Relaxed structures: amorphous Zr63Ti37

A learned potential made each cell by melting and quenching, and DFT then relaxed it at 0 K.

A cell of the glass, with its volume free (37 Ti and 63 Zr atoms), relaxed in r2SCAN:
100
Lattice="12.8199 0 0 0 12.8199 0 0 0 12.8199" pbc="T T T"
Ti 10.734 6.86 0.211
Zr 7.862 6.629 0.482
Zr 6.571 3.806 0.661
Zr 6.069 9.632 0.681
Zr 9.166 9.241 0.827
Zr 8.409 12.007 0.939
Ti 0.342 8.1 1.123
Ti 0.964 10.764 1.249
Zr 3.296 8.414 1.349
Zr 5.831 0.512 1.417
Zr 2.152 0.856 1.64
Zr 10.045 4.505 1.621
Zr 11.373 12.272 1.697
Zr 1.896 3.979 1.799
Zr 9.038 1.895 1.904
Ti 4.636 5.831 1.854
Zr 3.613 11.211 2.127
Zr 12.29 2.367 2.265
Ti 12.441 5.902 2.493
Zr 6.759 7.634 2.933
Zr 4.608 3.201 2.96
Zr 11.539 9.553 3.014
Zr 9.848 7.035 3.216
Zr 7.361 4.627 3.416
Zr 2.278 6.309 3.558
Ti 1.615 9.227 3.705
Ti 8.776 9.83 3.675
Zr 6.363 11.224 3.652
Ti 4.309 8.594 3.88
Zr 0.89 12.095 3.948
Ti 9.48 12.583 3.886
Zr 7.07 1.506 4.155
Zr 4.202 0.516 4.252
Zr 9.903 3.331 4.404
Zr 1.915 2.267 4.716
Zr 12.815 4.409 4.838
Ti 11.855 1.173 5.002
Zr 5.068 5.799 4.97
Ti 12.571 7.469 5.04
Ti 7.757 6.516 5.649
Ti 9.912 8.646 5.732
Zr 6.489 9.1 5.723
Zr 3.645 10.778 5.741
Ti 11.051 11.33 5.695
Ti 4.983 2.811 5.983
Zr 10.445 5.876 6.133
Zr 2.642 7.84 6.088
Ti 8.358 11.103 6.093
Ti 7.726 3.661 6.161
Ti 5.992 12.807 6.424
Zr 9.072 0.938 6.64
Zr 0.502 9.954 6.6
Ti 1.069 12.811 6.733
Zr 3.008 4.878 6.863
Ti 3.475 0.87 7.243
Zr 11.157 3.085 7.172
Ti 1.248 2.714 7.546
Zr 0.426 5.779 7.644
Ti 5.828 4.938 7.713
Zr 5.15 7.799 7.98
Ti 11.498 8 8.022
Zr 8.394 8.035 8.088
Zr 6.271 10.642 8.34
Zr 11.465 0.165 8.42
Zr 6.605 2.171 8.467
Zr 8.463 4.788 8.551
Zr 9.998 10.418 8.627
Ti 1.768 8.255 8.736
Zr 3.052 10.872 8.736
Zr 3.786 3.132 9.268
Ti 8.016 12.506 9.284
Ti 9.47 1.979 9.49
Zr 11.024 5.405 9.536
Zr 0.102 10.463 9.54
Zr 1.919 0.772 9.624
Ti 4.837 0.214 9.663
Zr 3.591 6.269 9.919
Zr 12.256 2.589 10.017
Ti 1.397 4.564 10.238
Zr 7.144 6.939 10.46
Ti 9.917 8.029 10.634
Ti 6.112 4.255 10.696
Zr 4.942 9.4 10.696
Zr 12.795 7.321 10.756
Ti 7.999 9.893 10.857
Ti 9.911 12.243 11.071
Zr 7.615 1.581 11.623
Zr 9.081 4.419 11.575
Zr 2.02 9.182 11.593
Ti 6.325 11.861 11.64
Zr 0.159 12.59 11.734
Zr 3.303 11.883 11.927
Zr 4.381 1.895 12.125
Ti 1.363 2.369 12.173
Ti 3.697 4.434 12.184
Zr 11.545 10.019 12.207
Ti 5.042 6.885 12.312
Zr 10.808 1.873 12.438
Zr 12.442 4.639 12.521
Ti 2.156 6.37 12.674

A cell of the glass, with its volume free (37 Ti and 63 Zr atoms), relaxed in r2SCAN:
100
Lattice="12.8198 0 0 0 12.8198 0 0 0 12.8198" pbc="T T T"
Zr 3.288 5.822 0.049
Zr 4.714 1.282 0.287
Ti 10.709 8.75 0.317
Zr 0.675 10.256 0.291
Zr 5.52 10.826 0.397
Zr 9.266 3.528 0.461
Zr 5.813 7.493 0.567
Zr 6.063 4.168 0.653
Zr 7.723 0.718 1.074
Ti 3.207 8.955 1.067
Zr 0.627 7.427 1.227
Ti 1.09 4.411 1.352
Zr 8.654 6.64 1.356
Zr 10.048 11.497 1.366
Ti 8.045 9.493 1.615
Zr 1.556 1.185 1.652
Zr 11.16 1.487 2.078
Ti 3.531 3.501 2.134
Zr 11.186 5.363 2.061
Zr 3.531 11.869 2.455
Ti 12.423 11.32 2.847
Ti 6.079 2.192 2.933
Zr 2.941 6.559 2.958
Zr 4.998 9.165 3.084
Zr 8.313 4.026 3.205
Zr 10.997 8.509 3.189
Zr 6.578 11.826 3.203
Zr 5.787 5.589 3.337
Zr 1.717 9.34 3.597
Zr 0.967 3.018 3.948
Zr 7.719 8.064 3.984
Zr 8.705 1.099 4.083
Zr 0.192 6.081 4.232
Ti 10.892 3.331 4.274
Zr 9.434 10.796 4.313
Zr 3.686 1.617 4.399
Zr 9.896 5.972 4.827
Ti 3.366 4.487 4.918
Zr 1.517 12.488 4.855
Zr 11.609 0.508 5.037
Ti 5.949 3.465 5.545
Ti 5.209 7.639 5.476
Zr 12.297 10.174 5.453
Zr 3.959 10.673 5.467
Zr 5.889 0.446 5.791
Ti 8.737 3.403 6.048
Ti 7.35 5.969 6.005
Zr 2.319 7.703 6.012
Zr 6.784 9.956 6.291
Ti 11.61 4.39 6.683
Zr 12.176 7.338 6.672
Zr 9.402 8.467 6.658
Zr 1.126 2.239 6.799
Ti 1.382 5.089 6.843
Zr 8.617 12.385 6.773
Ti 4.239 2.742 7.214
Zr 4.333 5.761 7.34
Ti 1.769 10.362 7.258
Zr 10.681 1.735 7.465
Zr 3.259 12.815 7.565
Ti 0.29 12.595 7.843
Zr 10.851 10.965 7.909
Ti 9.314 5.564 7.974
Zr 7.263 1.835 8.16
Zr 4.229 9.122 8.227
Zr 7.075 7.507 8.416
Ti 6.058 11.879 8.388
Zr 6.56 4.453 8.578
Zr 0.063 9.069 8.938
Zr 2.026 6.853 9.025
Ti 8.339 10.292 9.013
Ti 2.782 4.026 9.243
Ti 12.014 6.116 9.237
Zr 12.766 3.497 9.251
Ti 8.955 0.078 9.588
Ti 4.692 1.373 9.77
Zr 10.049 8.112 9.8
Zr 9.724 3.315 9.853
Ti 11.689 0.902 10.001
Ti 3.958 11.553 10.006
Zr 1.849 1.293 10.125
Ti 1.178 11.337 10.188
Zr 4.818 6.627 10.382
Zr 5.967 9.508 10.643
Ti 4.807 3.779 10.924
Zr 10.99 10.855 10.89
Zr 7.69 5.591 11.104
Zr 2.79 8.949 11.148
Ti 6.336 12.533 11.053
Zr 7.252 2.345 11.287
Ti 0.926 5.308 11.442
Ti 12.693 7.956 11.351
Zr 10.789 5.885 11.866
Ti 8.356 11.122 11.868
Ti 8.194 8.405 11.956
Ti 9.89 0.807 12.126
Ti 2.386 3.039 12.288
Zr 12.118 2.968 12.266
Ti 2.844 12.106 12.28
Zr 12.66 0.038 12.491

A cell of the glass, with its volume free (37 Ti and 63 Zr atoms), relaxed in r2SCAN:
100
Lattice="12.8233 0 0 0 12.8233 0 0 0 12.8233" pbc="T T T"
Zr 6.522 4.232 0.549
Zr 3.484 12.017 0.612
Ti 11.265 10.798 0.865
Zr 4.275 9.176 1.092
Zr 1.208 9.965 1.101
Zr 0.291 0.17 1.399
Zr 3.372 4.31 1.447
Ti 1.933 7.317 1.465
Zr 10.48 1.561 1.583
Zr 12.018 5.627 1.795
Ti 7.302 6.742 1.833
Ti 6.252 12.309 1.908
Ti 9.001 11.772 2.031
Ti 4.878 2.079 2.125
Zr 9.851 8.265 2.243
Zr 7.718 1.783 2.284
Ti 0.956 3.054 2.32
Zr 9.161 4.545 2.295
Zr 6.995 9.474 2.524
Ti 2.617 0.848 2.709
Zr 4.735 6.79 2.971
Zr 12.605 8.449 3.312
Zr 4.33 11.207 3.633
Ti 11.358 3.409 3.655
Zr 6.316 4.172 3.665
Zr 1.665 5.763 3.727
Zr 11.306 11.332 3.793
Ti 1.361 11.295 3.87
Zr 2.678 8.537 4.232
Ti 9.637 1.106 4.42
Zr 0.006 1.152 4.381
Zr 3.295 3.431 4.477
Zr 5.724 1.28 4.569
Zr 7.661 11.617 4.566
Zr 7.588 6.837 4.718
Zr 11.177 6.252 4.96
Zr 9.648 9.139 5.068
Zr 9.048 4.059 5.371
Ti 0.353 3.936 5.453
Zr 2.787 0.724 5.632
Zr 5.532 9.059 5.55
Zr 4.116 6.163 5.928
Zr 0.071 9.663 6.002
Ti 3.006 10.509 6.204
Zr 0.996 6.856 6.462
Ti 5.359 12.132 6.503
Zr 10.05 12.022 6.644
Ti 0.457 12.27 6.605
Zr 6.645 4.766 6.735
Zr 7.844 1.381 6.847
Zr 10.974 2.117 6.808
Zr 4.832 2.401 7.13
Zr 9.302 6.854 7.3
Zr 7.798 10.072 7.344
Ti 2.383 4.367 7.358
Ti 0.957 2.058 7.493
Ti 11.856 4.789 7.733
Ti 3.308 8.074 7.878
Ti 6.35 7.445 8.041
Zr 10.775 9.571 8.025
Ti 2.895 12.337 8.247
Ti 5.043 10.055 8.339
Zr 8.99 4.207 8.722
Ti 4.799 5.119 8.751
Zr 1.353 9.957 8.937
Ti 11.813 12.296 8.941
Zr 12.57 7.335 9.143
Ti 3.127 2.176 9.255
Zr 6.522 12.446 9.266
Ti 9.214 1.086 9.471
Ti 2.358 6.088 9.639
Ti 11.287 2.62 9.656
Zr 6.563 2.654 9.705
Ti 0.913 3.715 9.726
Ti 9.349 11.373 9.834
Ti 0.936 0.865 9.978
Ti 7.259 9.417 9.998
Zr 9.558 7.714 10.086
Ti 4.758 7.596 10.161
Zr 7.049 5.768 10.551
Zr 11.303 5.226 10.686
Ti 3.768 12.818 10.67
Zr 11.823 9.956 10.823
Zr 3.719 10.018 10.961
Zr 4.141 3.953 11.209
Ti 1.667 8.193 11.48
Ti 1.286 11.533 11.524
Zr 11.214 0.237 11.687
Zr 9.053 3.219 11.727
Zr 6.181 11.061 12.109
Zr 8.316 0.251 12.224
Zr 1.285 5.296 12.311
Ti 6.576 8.118 12.337
Zr 5.526 1.345 12.355
Zr 2.226 1.861 12.447
Zr 9.014 9.719 12.469
Zr 12.133 3.137 12.598
Zr 9.258 6.326 12.722
Zr 4.21 6.471 12.654
Zr 11.828 7.911 12.77

A cell of the glass, with its volume free (37 Ti and 63 Zr atoms), relaxed in r2SCAN:
100
Lattice="12.8179 0 0 0 12.8179 0 0 0 12.8179" pbc="T T T"
Zr 3.038 3.506 0.222
Ti 1.569 6.089 0.202
Zr 3.058 11.1 0.402
Zr 5.243 5.829 0.643
Zr 0.612 9.07 0.632
Zr 10.801 5.22 0.726
Zr 8.569 0.345 1.11
Ti 7.884 4.339 1.087
Ti 6.173 2.021 1.335
Zr 7.929 7.317 1.313
Ti 5.665 12.248 1.298
Zr 10.948 11.615 1.407
Zr 0.138 1.295 1.526
Zr 10.553 8.352 1.549
Zr 5.792 9.404 1.502
Ti 0.808 4.089 1.977
Zr 3.138 0.856 2.196
Zr 10.196 2.698 2.291
Zr 3.036 8.459 2.398
Ti 4.816 3.816 2.646
Ti 2.93 5.724 2.772
Zr 0.099 6.93 2.809
Zr 8.482 10.508 2.842
Zr 0.762 11.333 2.917
Ti 5.688 6.921 3.238
Zr 9.78 5.734 3.336
Ti 7.695 1.748 3.644
Ti 7.25 4.651 3.721
Zr 3.642 10.898 3.711
Ti 6.272 12.132 3.915
Zr 10.033 0.048 4.208
Zr 2.524 3.079 4.225
Ti 5.052 1.655 4.273
Ti 8.488 7.985 4.275
Zr 12.163 4.31 4.365
Zr 10.984 9.856 4.351
Zr 12.792 1.363 4.459
Ti 6.034 9.454 4.587
Zr 1.305 8.941 5.029
Ti 4.455 5.025 5.118
Ti 3.87 7.759 5.191
Ti 1.648 5.784 5.282
Zr 2.659 0.251 5.423
Zr 9.619 2.959 5.405
Zr 11.589 7.197 5.571
Ti 7.933 10.934 5.715
Zr 0.095 11.605 5.974
Zr 6.69 3.548 6.11
Zr 6.551 6.609 6.054
Ti 9.343 5.777 6.304
Zr 7.703 0.865 6.526
Zr 5.091 11.67 6.507
Ti 9.179 8.574 6.835
Ti 1.312 2.876 6.86
Ti 11.66 1.353 7.146
Zr 4.334 2.07 7.12
Zr 10.062 11.609 7.302
Zr 11.895 4.452 7.419
Ti 1.059 7.105 7.483
Ti 3.086 4.798 7.637
Zr 2.551 10.146 7.611
Zr 6.249 9.193 7.701
Zr 12.407 9.466 7.82
Zr 4.032 7.301 8.092
Zr 1.737 0.533 8.277
Zr 8.877 3.98 8.293
Ti 5.695 4.743 8.596
Zr 7.839 6.724 8.817
Zr 11.007 7.077 8.807
Zr 7.254 11.82 8.856
Zr 9.601 1.334 9.049
Zr 6.617 2.131 9.291
Zr 12.222 12.138 9.474
Zr 4.325 12.677 9.48
Ti 12.375 2.34 9.63
Zr 8.957 9.5 9.568
Zr 3.275 2.874 9.821
Zr 1.014 5.082 9.848
Ti 4.161 9.59 9.772
Zr 1.31 8.377 10.202
Zr 10.764 4.637 10.546
Ti 2.001 11.118 10.471
Zr 4.088 5.678 10.719
Ti 7.444 5.128 11.105
Zr 6.402 7.939 11.077
Zr 11.409 9.685 11.18
Zr 9.638 12.228 11.156
Zr 1.54 1.089 11.537
Ti 9.371 7.214 11.486
Zr 5.78 10.921 11.522
Ti 6.861 0.675 11.7
Ti 12.131 6.902 11.711
Zr 8.844 2.655 11.785
Ti 5.79 3.373 11.839
Ti 11.381 1.381 12.215
Ti 0.135 3.705 12.197
Ti 4.297 0.938 12.307
Zr 3.571 8.18 12.327
Ti 0.176 11.734 12.482
Zr 8.453 10.1 12.685

A cell of the glass, with its volume free (37 Ti and 63 Zr atoms), relaxed in r2SCAN:
100
Lattice="12.8201 0 0 0 12.8201 0 0 0 12.8201" pbc="T T T"
Ti 2.18 9.546 0.053
Ti 0.047 4.006 0.173
Ti 6.984 8.414 0.38
Ti 4.991 10.447 0.459
Ti 0.843 12.018 0.461
Ti 10.047 3.913 0.617
Ti 9.283 1.136 0.7
Zr 4.314 2.758 0.685
Zr 8.045 11.042 0.686
Ti 3.462 12.789 0.942
Ti 1.502 1.963 1.337
Zr 10.036 8.738 1.362
Ti 10.822 11.737 1.468
Zr 2.473 5.016 1.782
Zr 6.463 0.734 1.932
Zr 6.046 5.165 1.93
Zr 0.608 7.378 1.935
Ti 0.036 10.066 2.057
Ti 11.348 1.853 2.226
Zr 3.618 8.371 2.162
Zr 11.947 4.806 2.65
Zr 9.028 6.134 2.706
Ti 2.698 10.934 2.701
Zr 8.465 2.999 2.906
Zr 6.53 7.981 3.121
Zr 0.607 0.038 3.327
Ti 9.189 0.182 3.324
Zr 5.718 10.942 3.313
Zr 8.738 10.055 3.603
Zr 4.907 3.111 3.723
Zr 3.787 0.592 3.865
Zr 1.423 3.215 3.93
Zr 4.075 6.369 4.155
Zr 11.452 7.745 4.229
Zr 11.462 10.966 4.438
Zr 1.275 9.268 4.509
Ti 6.732 0.523 4.811
Zr 6.824 5.066 4.901
Zr 1.036 6.329 5.007
Zr 10.506 4.606 5.144
Zr 11.647 1.678 5.307
Zr 4.102 9.464 5.306
Ti 9.091 7.458 5.399
Ti 2.199 11.782 5.525
Zr 8.288 2.511 5.968
Zr 3.192 4.541 6.089
Zr 7.209 10.376 6.139
Zr 6.388 7.622 6.158
Zr 9.464 12.426 6.165
Zr 2.036 1.667 6.33
Ti 0.334 3.938 6.598
Ti 10.19 9.805 6.663
Zr 4.907 12.214 6.737
Zr 5.295 2.413 6.855
Zr 0.093 8.829 7.137
Ti 8.515 5.367 7.229
Ti 3.194 7.42 7.199
Zr 12.612 12.006 7.211
Zr 11.1 6.468 7.455
Zr 10.513 3.208 7.867
Zr 5.586 5.351 7.915
Zr 2.781 10.364 7.881
Ti 7.387 0.628 7.997
Zr 8.688 8.118 8.354
Ti 5.383 9.098 8.426
Zr 1.094 6.018 8.566
Zr 2.682 0.319 8.846
Zr 3.036 3.501 8.751
Zr 8.218 10.92 8.942
Zr 10.329 0.251 8.964
Zr 7.464 3.197 9.122
Zr 0.221 2.139 9.185
Ti 11.09 10.117 9.252
Ti 5.389 11.737 9.521
Ti 5.125 1.646 9.828
Ti 3.609 6.449 9.885
Zr 1.442 8.981 9.899
Ti 11.665 7.477 10.097
Zr 9.18 5.577 10.183
Zr 6.547 7.12 10.291
Zr 0.218 11.915 10.295
Ti 12.116 4.701 10.365
Zr 9.978 2.731 10.83
Zr 7.794 0.329 10.982
Zr 5.302 4.334 11
Ti 4.174 8.938 11.018
Ti 6.655 10 11.082
Ti 3.132 11.408 11.23
Ti 9.122 8.522 11.327
Zr 2.245 4.158 11.383
Ti 10.175 11.458 11.47
Ti 2.51 1.304 11.607
Zr 1.317 6.794 11.861
Ti 5.26 0.263 12.102
Zr 12.112 1.341 12.201
Zr 12.234 9.441 12.163
Zr 7.335 3 12.688
Zr 11.042 6.345 12.718
Zr 4.455 6.662 12.717
Ti 7.995 5.958 12.796
